Relaxed surfaces of La2WO6 (P-3)

Miller indices refer to the conventional cell with roughly a = 8.9 Å, c = 5.3 Å. A slab's termination, or an adsorbate's site, needn't be the most stable one. Unless it was free, the lattice is the bulk crystal's, which may come from another functional.

A (11-21) slab (18 La, 54 O and 9 W atoms), relaxed in r2SCAN:
81
Lattice="10.4066 0 0 -1.131 10.345 0 0 0 25.5028" pbc="T T F"
O 7.385 4.566 7.523
O 2.004 0.316 8.107
O -0.228 5.733 8.243
O 8.216 7.414 8.179
O 0.102 2.495 8.577
W 8.378 5.584 8.578
O 2.438 8.408 8.67
O 6.821 0.158 8.779
La -0.016 8.381 8.847
O 4.64 6.978 8.97
La 4.507 0.345 9.193
La 5.152 4.696 9.197
O 8.793 10.28 9.195
W 1.015 1.137 9.408
La 8.281 1.797 9.585
La 6.54 8.504 9.639
O 6.972 5.993 9.838
O 5.672 2.449 9.876
O 2.436 2.276 9.99
O 8.83 4.38 9.964
W 3.116 7.36 10.035
La 0.862 4.411 10.147
O 3.118 5.414 10.108
O 1.178 7.038 10.321
O 4.179 8.905 10.497
O 0.662 10.05 10.678
O 0.023 1.854 11.121
O 8.708 7.885 11.259
O 4.6 0.886 11.501
O 5.485 4.366 11.525
O 7.496 2.745 11.692
O 6.921 10.004 11.672
W 5.614 2.432 11.862
O 3.042 7.377 11.989
La 7.714 5.337 12.132
O -0.184 5.396 12.168
O 6.221 7.479 12.201
La 2.211 1.433 12.394
O 1.854 3.928 12.424
La 0.554 7.876 12.553
W 7.692 8.578 12.751
La 4.423 9.281 12.95
O 4.254 2.884 13.079
La 3.897 5.379 13.109
O 6.292 1.416 13.335
O 9.163 9.678 13.302
La 8.801 1.475 13.371
O 1.935 9.78 13.514
W 0.494 4.38 13.641
O 9.019 4.066 13.81
O 8.462 7.153 13.831
O 0.622 2.446 13.978
O 1.508 5.926 14.001
O 6.675 9.272 14.243
O 6.085 4.958 14.381
O 4.315 7.107 14.825
O 0.797 8.252 15.005
O 3.799 10.119 15.182
O 2.99 1.398 15.395
La 5.245 2.401 15.356
O 7.685 2.432 15.539
O 3.672 4.536 15.512
W 1.861 9.797 15.467
O 0.436 4.363 15.626
O 9.542 0.819 15.665
La 8.233 5.015 15.918
La 8.844 8.653 15.864
W 5.093 5.675 16.095
La 0.956 2.116 16.305
La 1.601 6.467 16.31
O 6.59 6.877 16.307
O 0.337 10.179 16.533
O -0.713 6.654 16.724
La 4.992 8.776 16.656
O 2.539 8.749 16.833
W 8.136 1.228 16.925
O 6.006 4.317 16.926
O 6.336 1.079 17.26
O 7.168 9.743 17.324
O 4.104 6.496 17.396
O 9.129 2.246 17.98

A (11-21) slab with W3O8 beyond the crystal's formula (16 La, 56 O and 11 W atoms, net moment 2 μB), relaxed in r2SCAN:
83
Lattice="10.4066 0 0 -1.131 10.345 0 0 0 27.6007" pbc="T T F"
W 9.156 3.237 7.604
O 7.526 3.778 7.943
O -0.081 4.469 7.994
O 9.512 1.763 8.469
O 0.075 7.483 8.621
O 1.65 0.197 9.089
O 4.34 3.39 9.267
O 2.506 8.986 9.529
O 6.147 1.17 9.75
W 0.661 8.756 9.68
O 2.747 5.706 9.77
La 3.748 1.121 9.95
O 1.847 3.164 10.347
La 6.57 3.61 10.282
La 0.359 5.477 10.276
La 0.138 1.18 10.727
W 3.372 4.216 10.651
O 6.123 8.888 10.709
O 8.541 4.989 10.922
O -0.713 9.188 10.859
O 5.019 5.284 11.1
O 1.162 7.545 11.106
W 6.796 0.163 11.177
La 3.618 7.541 11.236
O 8.211 1.423 11.251
O 3.834 10.15 11.54
O 4.377 2.78 11.745
O 2.144 0.693 12.235
O 2.7 4.894 12.333
O 8.153 7.183 12.541
O 7.164 3.83 12.59
O -0.156 5.762 12.666
O 0.225 2.618 12.792
W 8.362 5.374 12.81
O 6.917 0.165 13.064
La -0.034 8.302 13.197
O 10.116 0.094 13.271
O 2.491 8.465 13.294
O 4.587 7.09 13.413
La 4.916 4.564 13.52
La 4.318 0.544 13.75
W 1.131 1.261 13.8
La 8.351 1.979 13.851
La 6.622 8.304 14.081
O 6.95 5.778 14.188
O 2.552 2.428 14.329
O 9.046 4.403 14.307
La 1.165 4.565 14.404
O 5.751 2.358 14.537
W 3.176 7.494 14.79
O 0.906 10.249 14.809
O 1.287 7.106 14.935
O 4.374 9.038 15.01
O 3.384 5.685 15.06
O 8.838 7.974 15.268
O 0.118 1.83 15.365
O 7.16 10.088 15.856
O 7.703 2.718 16.061
O 4.458 1.1 16.35
W 5.872 2.36 16.424
La 7.919 5.327 16.365
O -0.031 5.322 16.494
O 6.519 7.584 16.501
O 1.844 3.68 16.742
O 2.997 7.879 16.678
La 2.124 1.343 16.874
O 5.415 3.98 16.892
W 8.166 8.652 16.95
La 0.772 7.391 17.324
La 4.968 9.258 17.319
O -0.716 9.704 17.254
La 8.92 1.401 17.651
O 8.791 7.162 17.831
O 6.522 1.353 17.851
W 0.47 4.112 17.921
O 9.031 3.882 18.072
O 7.198 9.478 18.334
O 0.612 2.326 18.512
O 1.056 5.385 18.98
O 3.156 0.759 19.132
O 1.212 8.398 19.607
O 4.012 9.09 19.658
W 2.382 9.631 19.996

A (11-21) slab with W2O12 beyond the crystal's formula (18 La, 66 O and 11 W atoms), relaxed in r2SCAN:
95
Lattice="10.4066 0 0 -1.131 10.345 0 0 0 28.3021" pbc="T T F"
O 9.242 3.656 6.7
O 6.137 6.409 7.422
O 5.167 6.542 8.174
W 9.182 4.231 8.319
O 0.17 5.237 8.737
O 7.623 5.075 8.762
O -0.442 7.888 8.785
O 5.377 7.294 9.238
O 1.615 0.193 9.616
O 9.27 2.912 9.583
O 4.638 3.314 9.607
O 2.422 8.844 9.614
W 0.609 8.689 9.929
O 6.277 1.106 10.071
O 2.903 5.548 10.114
La 3.826 1.036 10.218
O 7.341 9.946 10.345
La 7.806 7.569 10.486
O 2.181 2.976 10.681
La 6.879 3.444 10.692
W 3.677 4.127 10.962
La -0.053 1.098 11.078
La 0.675 4.956 11.108
O 1.075 7.375 11.248
O -0.765 9.035 11.227
W 7.005 0.062 11.413
O 8.536 5.273 11.377
O 5.198 5.207 11.498
La 3.632 7.518 11.457
O 5.914 8.451 11.663
O 3.924 10.03 11.679
O 8.074 1.616 11.844
O 4.549 2.685 12.156
O 2.133 0.578 12.647
O 2.729 4.812 12.631
O 8.196 7.306 12.85
O 7.287 3.888 13.024
O 0.337 2.674 13.068
O -0.163 5.803 13.195
W 8.362 5.413 13.325
O 6.894 0.134 13.359
La -0.003 8.354 13.474
O 2.497 8.442 13.495
O 10.068 0.158 13.588
O 4.538 6.941 13.773
La 4.412 0.577 13.924
La 4.971 4.484 13.955
W 1.131 1.261 14.151
La 6.567 8.384 14.347
La 8.257 1.946 14.378
O 7 5.927 14.529
O 2.601 2.365 14.714
O 9.041 4.426 14.807
La 1.134 4.514 14.828
O 5.775 2.389 14.943
W 3.175 7.454 14.977
O 1.294 7.065 15.107
O 0.794 10.193 15.234
O 4.251 8.98 15.278
O 3.341 5.562 15.452
O 0.129 1.945 15.655
O 8.809 8.055 15.671
O 6.989 10.183 16.146
O 4.594 0.907 16.458
O 7.614 2.838 16.623
O 5.624 4.416 16.639
La 7.906 5.35 16.845
O 6.34 7.661 16.804
W 5.663 2.46 16.889
O 3.001 7.595 16.925
O 1.896 3.833 17.075
O 0.056 5.493 17.054
La 2.315 1.425 17.224
La 0.456 7.911 17.194
W 7.861 8.74 17.34
La 4.659 9.424 17.61
O -1.05 9.891 17.621
La 3.732 5.299 17.817
O 4.197 2.921 17.957
La 8.843 1.487 18.084
O 6.391 1.417 18.231
O 8.635 7.32 18.188
W 0.522 4.178 18.373
O 0.647 2.33 18.686
O 9.115 4.024 18.688
O 6.9 9.554 18.695
O 2.267 9.955 18.719
O 6.161 5.574 19.064
O 1.573 4.979 19.517
O 3.914 7.793 19.54
O 0.961 7.631 19.565
W 2.356 8.636 19.983
O 6.37 6.326 20.128
O 5.4 6.459 20.88
O 2.295 9.212 21.602
